Relaxed structures from a DFT study of these cases:
- bis(ethylcyclopentadienyl)ruthenium adsorbed on a full inhibitor layer of butanethiol (bound by BuSH + OH* → C4H9S* + H2O; 5.2 per nm²) on amorphous InGaZnO4 with 6.9 OH per nm²
- the reaction [C4H9S]* + Ru(EtCp)2 → EtCp* + [C4H9S]Ru(EtCp) (Ru(EtCp)2 = bis(ethylcyclopentadienyl)ruthenium) at a full inhibitor layer of butanethiol (bound by BuSH + OH* → C4H9S* + H2O; 5.2 per nm²) on amorphous InGaZnO4 with 6.9 OH per nm²
- the reaction O-H* + Ru(EtCp)2 → O-Ru(EtCp)* + EtCpH (Ru(EtCp)2 = bis(ethylcyclopentadienyl)ruthenium) at a full inhibitor layer of butanethiol (bound by BuSH + OH* → C4H9S* + H2O; 5.2 per nm²) on amorphous InGaZnO4 with 6.9 OH per nm²
- bis(ethylcyclopentadienyl)ruthenium adsorbed on a full inhibitor layer of butanethiol (bound by BuSH + OH* → C4H9S* + H2O; 5.2 per nm²), less one molecule per cell, on amorphous InGaZnO4 with 6.9 OH per nm²
- the reaction O-H* + Ru(EtCp)2 → O-Ru(EtCp)* + EtCpH (Ru(EtCp)2 = bis(ethylcyclopentadienyl)ruthenium) at a full inhibitor layer of butanethiol (bound by BuSH + OH* → C4H9S* + H2O; 5.2 per nm²), less one molecule per cell, on amorphous InGaZnO4 with 6.9 OH per nm²
- the reaction [C4H9S]* + Ru(EtCp)2 → EtCp* + [C4H9S]Ru(EtCp) (Ru(EtCp)2 = bis(ethylcyclopentadienyl)ruthenium) at a full inhibitor layer of butanethiol (bound by BuSH + OH* → C4H9S* + H2O; 5.2 per nm²), less one molecule per cell, on amorphous InGaZnO4 with 6.9 OH per nm²

They can include metastable forms and reference structures, such as a clean host or a free molecule. Learned potentials proposed many of the starting structures, and made any amorphous part.

A slab (C20Ga12H54In12O50S5Zn12), relaxed in r2SCAN+rVV10 with the first 49 atoms held:
165
Lattice="10.829 0 0 0.3179 10.7511 0 0 0 32.5" pbc="T T F"
H 6.159 1.301 6.038
H 9.985 6.903 6
O 6.706 1.677 6.732
H 1.831 8.44 6.737
O 10.09 6.826 6.95
O 8.868 9.608 7.05
H 6.772 5.285 7.134
O 2.513 8.651 7.381
H 3.297 10.146 7.561
Zn 3.717 7.121 7.902
Zn 6.086 3.032 8.03
O 6.423 4.947 7.963
O 2.601 5.678 8.016
In 7.698 0.346 8.124
Zn 0.766 6.134 8.088
Ga 9.493 8.29 8.071
O 3.888 10.652 8.162
O 5.386 7.717 8.442
O 4.489 2.702 9.114
O 0.259 7.92 9.051
O 1.716 3.176 9.243
Zn 1.709 9.127 9.236
Ga 4.83 9.322 9.173
O 7.258 2.042 9.269
In 2.622 1.39 9.402
H 9.552 5.044 9.396
O 10.501 5.272 9.447
O 6.345 10.305 9.376
O 8.415 7.617 9.45
In 3.377 4.463 9.578
In 6.727 6.307 9.645
O 9.246 10.389 9.787
O 0.994 0.127 9.881
O 3.435 8.629 10.243
In 5.629 1.426 10.6
O 8.09 4.944 10.619
O 4.987 5.459 10.582
Ga 10.218 0.599 10.681
O 9.913 2.411 10.734
Zn 8.079 2.971 10.749
In 10.23 7.105 10.838
In 7.68 9.351 10.783
In 0.573 3.853 10.89
O 3.678 0.929 11.12
O 2.184 5.177 11.183
Zn 4.381 7.154 11.381
O 6.287 7.765 11.385
O 6.467 2.804 11.964
Zn 2.419 8.977 11.968
O 0.604 8.475 11.806
O 6.629 0.125 11.962
O 10.378 5.426 12.191
Zn 5.666 4.577 12.319
O 8.805 8.277 12.305
O 1.547 2.366 12.361
O 10.003 0.297 12.524
Ga 8.656 4.915 12.593
Ga 2.964 1.225 12.77
O 3.341 7.43 12.952
Ga 10.262 9.273 13.009
Ga 7.126 7.606 13.145
In 2.362 5.487 13.226
O 7.081 5.736 13.16
O 2.754 10.287 13.346
O 8.753 3.131 13.388
In 10.647 2.196 13.507
In 6.638 1.383 13.561
O 4.183 4.561 13.654
O 4.402 1.616 13.863
O 5.924 8.809 14.004
Zn 4.035 8.787 14.212
H 0.943 7.429 14.507
O 11.002 8.908 14.631
O 0.77 3.842 14.694
O 1.278 6.507 14.69
Ga 4.572 3.196 14.823
O 6.437 3.016 14.94
O 9.081 5.22 14.871
O 8.115 7.928 14.9
O 7.595 0.159 14.977
Zn 1.606 10.194 15.006
O 0.231 1.028 15.204
Ga 8.153 3.612 15.241
Ga 7.003 9.37 15.414
Ga 10.871 5.394 15.532
Zn 9.11 0.786 16.013
Ga 8.33 6.515 16.016
Zn 10.17 8.624 16.344
S 3.329 9.463 16.299
O 9.229 2.665 16.355
In 0.703 2.639 16.551
H 2.377 7.25 16.555
S 3.453 2.787 16.731
O 10.016 6.805 16.716
O 0.62 4.693 17.207
H 4.193 5.029 17.248
S 6.92 5.255 17.173
C 2.933 7.915 17.214
O 9.844 10.184 17.339
H 3.911 7.472 17.424
S 6.59 8.955 17.543
C 3.634 4.276 17.802
H 10.61 10.561 17.829
H 6.954 0.511 17.886
H 10.929 5.098 17.909
H 2.63 4.66 17.978
H 5.205 0.292 18.099
H 8.954 4.55 18.247
H 1.249 8.712 18.312
C 6.505 10.614 18.319
C 2.187 8.173 18.511
C 8.02 4.971 18.624
S 0.788 1.403 18.695
H 8.6 7.027 18.841
H 9.32 2.136 18.911
H 5.318 3.499 18.882
H 1.893 7.195 18.917
C 4.334 3.929 19.1
H 7.528 4.177 19.192
H 3.256 9.921 19.156
H 5.03 5.934 19.439
C 8.247 6.207 19.473
C 10.194 2.18 19.563
H 3.762 3.153 19.621
C 2.993 8.935 19.553
H 10.434 3.233 19.735
H 3.937 8.403 19.723
C 6.718 10.457 19.815
H 7.297 6.541 19.904
C 4.488 5.157 19.992
H 7.721 10.051 19.993
H 10.218 5.649 20.132
H 6.943 1.752 20.187
H 3.496 5.573 20.209
H 6.008 9.718 20.206
H 5.231 1.423 20.359
C 6.225 1.017 20.571
C 9.267 5.968 20.58
H 9.691 0.432 20.704
H 1.297 9.635 20.696
H 9.864 8.038 20.784
C 9.919 1.489 20.889
C 2.233 9.093 20.861
H 6.203 4.43 21.107
H 8.941 5.141 21.223
H 9.009 1.929 21.317
C 5.209 4.846 21.297
H 1.984 8.12 21.294
C 9.5 7.221 21.413
H 1.144 1.227 21.457
H 2.812 9.652 21.6
C 0.22 1.604 21.903
H 4.655 4.108 21.884
H 5.333 5.74 21.911
H 8.571 7.554 21.883
C 6.402 0.846 22.073
H 0.395 2.665 22.122
H 10.234 7.051 22.202
H 7.379 0.417 22.307
H 5.642 0.173 22.477
H 6.318 1.799 22.601
H 10.91 10.535 22.982
C 10.747 0.847 23.188
H 9.839 1.225 23.667
H 0.734 0.93 23.907

A slab (C34Ga12H72In12O50RuS5Zn12), relaxed in r2SCAN+rVV10 with the first 49 atoms held:
198
Lattice="10.829 0 0 0.3179 10.7511 0 0 0 35" pbc="T T F"
H 6.159 1.301 6.038
H 9.985 6.903 6
O 6.706 1.677 6.732
H 1.831 8.44 6.737
O 10.09 6.826 6.95
O 8.868 9.608 7.05
H 6.772 5.285 7.134
O 2.513 8.651 7.381
H 3.297 10.146 7.561
Zn 3.717 7.121 7.902
Zn 6.086 3.032 8.03
O 6.423 4.947 7.963
O 2.601 5.678 8.016
In 7.698 0.346 8.124
Zn 0.766 6.134 8.088
Ga 9.493 8.29 8.071
O 3.888 10.652 8.162
O 5.386 7.717 8.442
O 4.489 2.702 9.114
O 0.259 7.92 9.051
O 1.716 3.176 9.243
Zn 1.709 9.127 9.236
Ga 4.83 9.322 9.173
O 7.258 2.042 9.269
In 2.622 1.39 9.402
H 9.552 5.044 9.396
O 10.501 5.272 9.447
O 6.345 10.305 9.376
O 8.415 7.617 9.45
In 3.377 4.463 9.578
In 6.727 6.307 9.645
O 9.246 10.389 9.787
O 0.994 0.127 9.881
O 3.435 8.629 10.243
In 5.629 1.426 10.6
O 8.09 4.944 10.619
O 4.987 5.459 10.582
Ga 10.218 0.599 10.681
O 9.913 2.411 10.734
Zn 8.079 2.971 10.749
In 10.23 7.105 10.838
In 7.68 9.351 10.783
In 0.573 3.853 10.89
O 3.678 0.929 11.12
O 2.184 5.177 11.183
Zn 4.381 7.154 11.381
O 6.287 7.765 11.385
O 6.467 2.804 11.964
Zn 2.419 8.977 11.968
O 0.599 8.465 11.84
O 6.679 0.148 11.951
O 10.371 5.418 12.182
O 1.537 2.37 12.339
Zn 5.674 4.581 12.308
O 8.803 8.279 12.313
O 10.001 0.295 12.533
Ga 8.654 4.911 12.597
Ga 2.957 1.252 12.756
O 3.371 7.463 12.958
Ga 10.253 9.271 13.045
In 2.365 5.51 13.219
O 7.084 5.74 13.163
Ga 7.133 7.617 13.154
O 2.727 10.315 13.326
O 8.761 3.129 13.415
In 10.657 2.185 13.512
In 6.733 1.377 13.563
O 4.184 4.564 13.655
O 4.445 1.602 13.781
O 5.989 8.924 13.963
Zn 4.118 8.996 14.058
H 0.856 7.488 14.493
O 1.202 6.552 14.608
O 0.816 3.869 14.655
O 10.937 8.924 14.696
Ga 4.608 3.163 14.762
O 6.46 2.982 14.942
O 9.11 5.237 14.885
O 8.063 7.918 14.911
Zn 1.615 10.121 15.032
O 7.651 0.179 15.07
O 0.366 1.043 15.198
Ga 8.174 3.615 15.286
Ga 7.019 9.397 15.445
Ga 10.89 5.406 15.489
H 3.173 6.985 15.463
Ga 8.381 6.55 16.035
Zn 9.243 0.698 16.119
S 3.379 9.26 16.241
O 9.299 2.629 16.332
C 3.519 7.416 16.394
In 0.714 2.656 16.518
H 4.597 7.25 16.487
S 3.435 2.469 16.564
Zn 10.334 8.697 16.596
O 10.037 6.86 16.77
S 6.983 5.131 17.06
O 0.635 4.703 17.157
H 2.698 5.722 17.339
O 10.379 10.332 17.428
S 6.709 8.63 17.535
C 2.791 6.787 17.561
H 1.761 7.157 17.614
H 4.457 4.337 17.7
H 0.16 5.162 17.858
H 7.765 0.132 17.978
C 3.925 3.445 18.028
H 9.002 4.672 18.299
H 4.566 9.305 18.339
H 5.659 2.268 18.455
H 2.998 3.759 18.503
C 7.951 4.781 18.571
H 5.725 10.559 18.638
H 8.914 2.378 18.729
C 5.573 9.487 18.696
H 2.22 9.958 18.723
H 4.545 6.647 18.756
S 1.051 1.871 18.934
H 7.599 3.796 18.874
C 3.505 6.971 18.884
C 7.773 0.431 19.023
C 4.767 2.621 18.983
H 0.274 8.072 18.966
H 3.53 8.029 19.129
H 6.753 0.709 19.311
H 4.197 1.731 19.276
C 8.76 1.511 19.351
H 8.307 6.688 19.52
Ru 10.373 0.108 19.568
H 1.181 4.154 19.626
C 1.619 9.737 19.595
C 7.731 5.773 19.699
H 6.681 6.081 19.691
C 0.617 8.744 19.746
H 10.374 3.545 19.814
H 5.864 4.203 19.927
H 2.875 5.164 19.88
H 8.501 9.083 19.87
C 8.701 10.141 19.937
C 0.596 3.308 19.987
C 2.867 6.238 20.043
H 5.657 7.854 20.089
C 5.756 8.942 20.109
C 5.157 3.428 20.218
H 1.833 6.55 20.176
H 6.757 9.149 20.481
H 4.285 3.964 20.585
C 9.105 1.396 20.727
H 3.741 9.355 20.729
C 1.63 10.363 20.899
H 6.625 2.046 21.039
H 3.39 6.436 20.983
C 8.848 0.044 21.123
H 7.751 4.11 21.063
C 8.054 5.16 21.064
H 10.845 6.348 21.051
C 4.753 9.506 21.102
H 1.992 0.412 21.159
H 9.134 5.153 21.232
C 0.519 8.393 21.19
H 4.889 10.591 21.178
H 2.892 2.497 21.257
C 5.725 2.582 21.346
H 9.434 2.176 21.392
C 0.848 3.075 21.478
H 9.526 7.382 21.493
H 4.997 1.838 21.678
C 10.595 7.215 21.677
H 0.444 2.101 21.758
C 2.295 3.113 21.934
H 2.683 4.133 21.863
C 1.164 9.359 21.876
H 0.272 3.827 22.035
H 6.256 5.787 22.082
H 5.982 3.194 22.215
C 7.34 5.88 22.2
H 7.568 6.949 22.209
H 4.601 7.805 22.431
C 4.87 8.863 22.477
C 9.148 10.329 22.539
H 9.073 9.241 22.579
H 6.709 0.026 22.763
H 5.888 8.923 22.869
H 1.259 9.445 22.949
H 10.08 10.601 23.04
C 10.823 6.873 23.14
H 7.609 5.471 23.176
H 4.203 9.341 23.198
C 7.65 0.212 23.282
H 1.051 6.67 23.327
H 7.775 1.294 23.354
H 2.117 1.568 23.443
C 2.449 2.607 23.361
H 10.247 5.993 23.433
H 3.488 2.654 23.695
H 10.524 7.697 23.791
H 1.848 3.201 24.055
H 7.885 10.563 24.295

A slab (C27Ga12H62In12O50RuS5Zn12), relaxed in r2SCAN+rVV10 with the first 49 atoms held:
181
Lattice="10.829 0 0 0.3179 10.7511 0 0 0 35" pbc="T T F"
H 6.159 1.301 6.038
H 9.985 6.903 6
O 6.706 1.677 6.732
H 1.831 8.44 6.737
O 10.09 6.826 6.95
O 8.868 9.608 7.05
H 6.772 5.285 7.134
O 2.513 8.651 7.381
H 3.297 10.146 7.561
Zn 3.717 7.121 7.902
Zn 6.086 3.032 8.03
O 6.423 4.947 7.963
O 2.601 5.678 8.016
In 7.698 0.346 8.124
Zn 0.766 6.134 8.088
Ga 9.493 8.29 8.071
O 3.888 10.652 8.162
O 5.386 7.717 8.442
O 4.489 2.702 9.114
O 0.259 7.92 9.051
O 1.716 3.176 9.243
Zn 1.709 9.127 9.236
Ga 4.83 9.322 9.173
O 7.258 2.042 9.269
In 2.622 1.39 9.402
H 9.552 5.044 9.396
O 10.501 5.272 9.447
O 6.345 10.305 9.376
O 8.415 7.617 9.45
In 3.377 4.463 9.578
In 6.727 6.307 9.645
O 9.246 10.389 9.787
O 0.994 0.127 9.881
O 3.435 8.629 10.243
In 5.629 1.426 10.6
O 8.09 4.944 10.619
O 4.987 5.459 10.582
Ga 10.218 0.599 10.681
O 9.913 2.411 10.734
Zn 8.079 2.971 10.749
In 10.23 7.105 10.838
In 7.68 9.351 10.783
In 0.573 3.853 10.89
O 3.678 0.929 11.12
O 2.184 5.177 11.183
Zn 4.381 7.154 11.381
O 6.287 7.765 11.385
O 6.467 2.804 11.964
Zn 2.419 8.977 11.968
O 0.617 8.45 11.821
O 6.618 0.12 11.952
O 10.378 5.419 12.192
Zn 5.656 4.571 12.32
O 8.818 8.275 12.287
O 1.54 2.357 12.362
O 10.027 0.276 12.525
Ga 8.659 4.901 12.588
Ga 2.952 1.217 12.769
O 3.376 7.465 12.971
Ga 10.278 9.254 13.028
Ga 7.135 7.592 13.125
In 2.392 5.544 13.215
O 7.079 5.72 13.152
O 8.754 3.1 13.375
O 2.743 10.28 13.378
In 6.649 1.386 13.543
In 10.659 2.147 13.531
O 4.173 4.551 13.669
O 4.409 1.603 13.833
O 5.963 8.825 14.003
Zn 4.08 8.908 14.195
H 0.933 7.395 14.551
O 11.013 8.849 14.648
O 0.716 3.779 14.74
O 1.277 6.466 14.717
Ga 4.552 3.167 14.82
O 8.149 7.898 14.839
O 7.706 0.175 14.875
O 9.065 5.186 14.866
O 6.418 2.982 14.96
Zn 1.622 10.097 15.091
O 0.284 0.979 15.238
Ga 8.147 3.572 15.198
Ga 7.117 9.402 15.338
Ga 10.859 5.351 15.544
Ga 8.309 6.494 15.978
Zn 9.148 0.773 16.05
O 9.184 2.663 16.376
H 2.934 6.965 16.445
Zn 10.116 8.6 16.366
S 3.426 9.358 16.396
H 4.663 7.349 16.541
In 0.631 2.598 16.591
S 3.386 2.559 16.675
O 9.972 6.758 16.724
C 3.677 7.589 16.944
S 6.711 5.372 17.017
O 0.635 4.678 17.233
O 9.91 10.186 17.28
S 6.956 9.058 17.5
H 4.356 4.527 17.619
H 7.03 0.696 17.756
C 3.555 3.869 17.948
H 10.911 5.073 17.914
H 2.627 4.438 17.955
H 5.365 0.234 18.142
H 0.776 7.608 18.336
C 6.732 10.703 18.271
C 3.676 7.298 18.445
H 8.627 5.098 18.474
H 4.099 6.292 18.518
C 7.556 4.913 18.583
H 7.421 3.833 18.677
H 2.656 7.205 18.809
S 0.493 1.526 18.904
Ru 10.615 10.124 19.135
H 9.296 2.797 19.2
H 5.532 8.062 19.166
C 0.568 8.19 19.223
H 4.276 9.249 19.169
C 3.857 3.273 19.314
H 3.399 2.281 19.396
H 4.936 3.13 19.413
C 4.477 8.193 19.384
H 2.433 9.427 19.519
H 10.724 3.725 19.693
H 7.143 6.722 19.66
H 9.304 7.573 19.713
C 7.102 10.621 19.746
C 10.234 2.747 19.753
H 5.909 5.489 19.829
C 6.992 5.645 19.786
H 8.198 10.53 19.842
C 1.451 9.148 19.858
C 10.179 8.164 19.951
H 6.703 1.984 20.131
H 6.682 9.704 20.175
H 3.644 5.178 20.309
H 5.189 1.139 20.375
H 2.238 4.149 20.405
C 6.268 1.063 20.539
C 3.332 4.141 20.452
C 4.234 7.886 20.857
H 8.717 5.303 21.025
C 10.301 9.106 21.042
C 0.784 9.658 21.012
C 7.629 5.169 21.086
H 4.611 6.896 21.116
H 3.174 7.91 21.12
H 9.657 1.315 21.225
C 10.01 2.353 21.204
H 7.459 4.091 21.19
H 4.753 8.605 21.498
H 1.241 1.939 21.639
H 9.204 2.97 21.613
H 1.176 10.384 21.709
C 3.8 3.654 21.814
H 8.314 9.084 21.807
H 4.89 3.702 21.884
C 6.538 0.987 22.035
H 3.508 2.615 21.985
C 0.412 2.495 22.087
H 0.723 3.546 22.1
H 7.213 6.97 22.223
C 9.332 9.258 22.164
H 7.604 1.034 22.252
C 7.089 5.888 22.315
H 6.024 5.691 22.449
H 6.152 0.054 22.454
H 6.055 1.811 22.564
H 3.385 4.258 22.625
H 9.364 10.278 22.551
H 9.681 7.251 22.927
H 7.604 5.567 23.222
C 9.669 8.28 23.293
H 10.718 0.961 23.53
C 0.165 2.019 23.511
H 10.655 8.497 23.708
H 10.177 2.576 23.976
H 1.051 2.141 24.137
H 8.935 8.345 24.099
